Relaxed surfaces of Sc6Ti20WC26 (R-3m)

Miller indices refer to the conventional cell with roughly a = 9.3 Å, c = 22.8 Å. A slab's termination, or an adsorbate's site, needn't be the most stable one. Unless it was free, the lattice is the bulk crystal's, which may come from another functional.

A (01-12) slab (52 C, 12 Sc, 40 Ti and 2 W atoms), relaxed in r2SCAN with the first 53 atoms held:
106
Lattice="9.3119 0 0 0 9.3408 0 0 0 28.0893" pbc="T T F"
C 2.97 0 11.941
C 6.342 0 11.941
Sc 4.656 1.539 11.944
Ti 1.531 4.67 11.941
W 4.656 4.67 11.941
Ti 7.781 4.67 11.941
C 0 6.234 11.932
C 3.081 6.175 11.888
C 6.231 6.175 11.888
Ti 1.614 7.704 11.929
Ti 7.698 7.704 11.929
Sc 4.656 7.802 11.938
Ti 1.614 1.637 11.954
Ti 7.698 1.637 11.954
C 0 3.107 11.95
C 3.081 3.166 11.995
C 6.231 3.166 11.995
C 1.485 7.861 14.045
C 7.827 7.861 14.045
Ti 3.086 0.032 14.143
Ti 6.226 0.032 14.143
C 1.542 1.569 14.135
C 7.77 1.569 14.135
Ti 0 3.108 14.129
C 1.518 4.637 14.134
C 4.656 4.604 14.119
C 7.794 4.637 14.134
Ti 0 6.232 14.111
Ti 0 0.028 14.24
C 4.656 1.575 14.194
Ti 3.094 3.113 14.154
Ti 6.218 3.113 14.154
Sc 3.093 6.244 14.152
Sc 6.219 6.244 14.152
C 4.656 7.898 14.213
Ti 4.656 4.672 16.238
C 3.138 0.062 16.344
C 6.174 0.062 16.344
Ti 1.562 1.586 16.323
Ti 4.656 1.591 16.348
Ti 7.75 1.586 16.323
C 0 3.124 16.284
C 3.114 3.13 16.343
C 6.198 3.13 16.343
Ti 1.57 4.667 16.334
Ti 7.742 4.667 16.334
C 0 6.142 16.264
Sc 1.563 7.797 16.325
Sc 7.749 7.797 16.325
C 0 0.095 16.358
C 3.171 6.18 16.433
C 6.141 6.18 16.433
Ti 4.656 7.808 16.367
C 3.277 3.167 7.413
Sc 1.555 1.549 7.453
Sc 7.82 1.453 7.477
C 9.266 3.263 7.501
C 6.214 6.152 7.541
C 3.132 9.243 7.547
C 6.14 9.275 7.502
Ti 4.527 1.331 7.623
C 0.02 6.235 7.578
C 3.089 6.219 7.584
C 9.299 9.208 7.581
Ti 1.542 4.695 7.683
Ti 4.515 4.812 7.655
Ti 7.928 4.832 7.676
Ti 1.559 7.745 7.667
Ti 4.656 7.756 7.666
Ti 7.762 7.761 7.668
C 4.663 1.446 9.62
Ti 0.001 9.338 9.646
Sc 3.103 3.092 9.718
C 1.517 4.693 9.735
C 7.8 4.702 9.718
Ti 6.212 6.214 9.739
C 1.541 7.778 9.745
C 4.662 7.759 9.698
C 7.768 7.779 9.743
C 1.484 1.497 9.797
C 7.808 1.513 9.759
Sc 6.218 3.104 9.777
Ti 9.303 3.085 9.764
C 4.654 4.736 9.76
Ti 3.088 6.233 9.779
Ti 0.012 6.251 9.825
Ti 3.052 9.313 9.799
Ti 6.235 9.324 9.764
W 9.302 0.039 18.347
Ti 3.098 0.035 18.414
Ti 6.195 0.038 18.401
Ti 2.995 2.988 18.427
C 1.586 1.519 18.524
C 7.778 1.494 18.539
Ti 6.247 2.846 18.466
Ti 2.996 6.405 18.47
Ti 6.251 6.562 18.513
C 4.662 1.589 18.574
Sc 0.042 3.099 18.579
C 1.795 4.682 18.64
Sc 0.045 6.296 18.612
C 4.663 7.833 18.588
C 1.584 7.896 18.612
C 7.788 7.929 18.628
C 7.582 4.686 18.888
C 6.351 4.692 19.369

A (01-12) slab (52 C, 12 Sc, 40 Ti and 2 W atoms), relaxed in r2SCAN with the first 35 atoms held:
106
Lattice="9.3119 0 0 0 9.3408 0 0 0 26.0395" pbc="T T F"
C 2.97 0 11.941
C 6.342 0 11.941
Sc 4.656 1.539 11.944
Ti 1.531 4.67 11.941
W 4.656 4.67 11.941
Ti 7.781 4.67 11.941
C 0 6.234 11.932
C 3.081 6.175 11.888
C 6.231 6.175 11.888
Ti 1.614 7.704 11.929
Ti 7.698 7.704 11.929
Sc 4.656 7.802 11.938
Ti 1.614 1.637 11.954
Ti 7.698 1.637 11.954
C 0 3.107 11.95
C 3.081 3.166 11.995
C 6.231 3.166 11.995
C 1.485 7.861 14.045
C 7.827 7.861 14.045
Ti 3.086 0.032 14.143
Ti 6.226 0.032 14.143
C 1.542 1.569 14.135
C 7.77 1.569 14.135
Ti 0 3.108 14.129
C 1.518 4.637 14.134
C 4.656 4.604 14.119
C 7.794 4.637 14.134
Ti 0 6.232 14.111
Ti 0 0.028 14.24
C 4.656 1.575 14.194
Ti 3.094 3.113 14.154
Ti 6.218 3.113 14.154
Sc 3.093 6.244 14.152
Sc 6.219 6.244 14.152
C 4.656 7.898 14.213
Sc 1.568 1.549 7.447
Sc 7.744 1.549 7.447
C 3.164 3.185 7.454
C 6.148 3.185 7.454
C 3.15 9.259 7.541
C 6.162 9.259 7.541
Ti 4.656 1.518 7.632
C 0 3.236 7.56
Ti 4.656 4.666 7.632
C 0 6.216 7.568
C 3.097 6.223 7.578
C 6.215 6.223 7.578
C 0 9.189 7.565
Ti 1.544 4.694 7.672
Ti 7.768 4.694 7.672
Ti 1.555 7.741 7.654
Ti 7.757 7.741 7.654
Ti 4.656 7.766 7.651
Ti 0 9.337 9.615
C 4.656 1.444 9.653
Sc 3.088 3.094 9.732
Sc 6.224 3.094 9.732
C 1.515 4.703 9.744
C 7.796 4.703 9.744
C 4.656 7.763 9.697
C 1.484 1.49 9.814
C 7.828 1.49 9.814
Ti 0 3.078 9.773
C 4.656 4.733 9.791
Ti 0 6.23 9.799
Ti 3.099 6.224 9.752
Ti 6.212 6.224 9.752
C 1.541 7.776 9.751
C 7.771 7.776 9.751
Ti 3.072 9.322 9.768
Ti 6.24 9.322 9.768
Ti 4.656 4.674 16.188
C 3.144 0.059 16.349
C 6.168 0.059 16.349
Ti 1.563 1.618 16.282
Ti 4.656 1.59 16.313
Ti 7.748 1.618 16.282
C 0 3.142 16.328
Ti 1.541 4.665 16.335
Ti 7.771 4.665 16.335
C 0 6.114 16.328
Sc 1.563 7.773 16.29
Ti 4.656 7.819 16.334
Sc 7.749 7.773 16.29
C 0 0.09 16.388
C 3.101 3.122 16.369
C 6.21 3.122 16.369
C 3.167 6.18 16.467
C 6.144 6.18 16.467
W 0 0.036 18.343
Ti 3.111 0.038 18.407
Ti 6.201 0.038 18.407
Ti 2.988 2.982 18.43
Ti 6.324 2.982 18.43
C 1.561 1.512 18.518
C 7.751 1.512 18.518
Ti 2.99 6.414 18.474
Ti 6.322 6.414 18.474
C 4.656 1.643 18.571
Sc 0 3.141 18.61
Sc 0 6.252 18.636
C 4.656 7.792 18.589
C 1.553 7.916 18.601
C 7.759 7.916 18.601
C 1.808 4.686 18.659
C 7.504 4.686 18.659
